Relaxed crystal structures

BiVO4 (I41/amd), relaxed in r2SCAN:
{"group": "I4_1/amd", "origin": 2, "cell": {"a": 7.303, "c": 6.441}, "sites": [["Bi", "4a", 0, 0.75, 0.125], ["V", "4b", 0, 0.25, 0.375], ["O", "16h", 0, 0.4311, 0.2059]]}

V2O5 (Fdd2), relaxed in r2SCAN:
{"group": "Fdd2", "cell": {"a": 19.06, "b": 9.669, "c": 5.549}, "sites": [["V", "16b", 0.0751, 0.0833, 0.847], ["O", "8a", 0, 0, -0.0337], ["O", "16b", 0.1093, 0.2084, 0.0474], ["O", "16b", 0.0552, 0.1534, 0.5996]]}

BiV3O9 (P21), relaxed in r2SCAN:
{"group": "P2_1", "cell": {"a": 7.467, "b": 7.223, "c": 8.18, "beta": 109.99}, "sites": [["Bi", "2a", 0.1211, 0.015, 0.1284], ["V", "2a", 0.8056, 0.0276, 0.7059], ["V", "2a", 0.2696, 0.4707, 0.7165], ["V", "2a", 0.6851, 0.522, 0.3777], ["O", "2a", 0.2401, 0.2284, 0.6961], ["O", "2a", 0.1635, 0.5295, 0.8634], ["O", "2a", 0.7196, 0.3497, 0.2694], ["O", "2a", 0.5639, 1.0547, 0.6647], ["O", "2a", 0.8444, 0.0414, 0.5069], ["O", "2a", 0.072, 0.6907, 0.1533], ["O", "2a", 0.1212, 0.326, 0.1941], ["O", "2a", 0.4972, 0.5082, 0.7883], ["O", "2a", 0.7899, 0.4826, 0.5939]]}

BiV3O9 (C2/m), relaxed in r2SCAN:
{"group": "C2/m", "cell": {"a": 9.441, "b": 10.646, "c": 7.116, "beta": 111.19}, "sites": [["Bi", "4g", 0, 0.3233, 0], ["V", "4i", 0.3168, 0.5, 0.3636], ["V", "8j", 0.3166, 0.1659, 0.3661], ["O", "4i", 0.1634, 0.5, 0.135], ["O", "8j", 0.1851, 0.1738, 0.1375], ["O", "4i", 0.4663, 0.5, 0.3059], ["O", "8j", 0.4793, 0.171, 0.3147], ["O", "4i", 0.1901, 0.5, 0.5699], ["O", "8j", 0.1961, 0.1647, 0.5577]]}
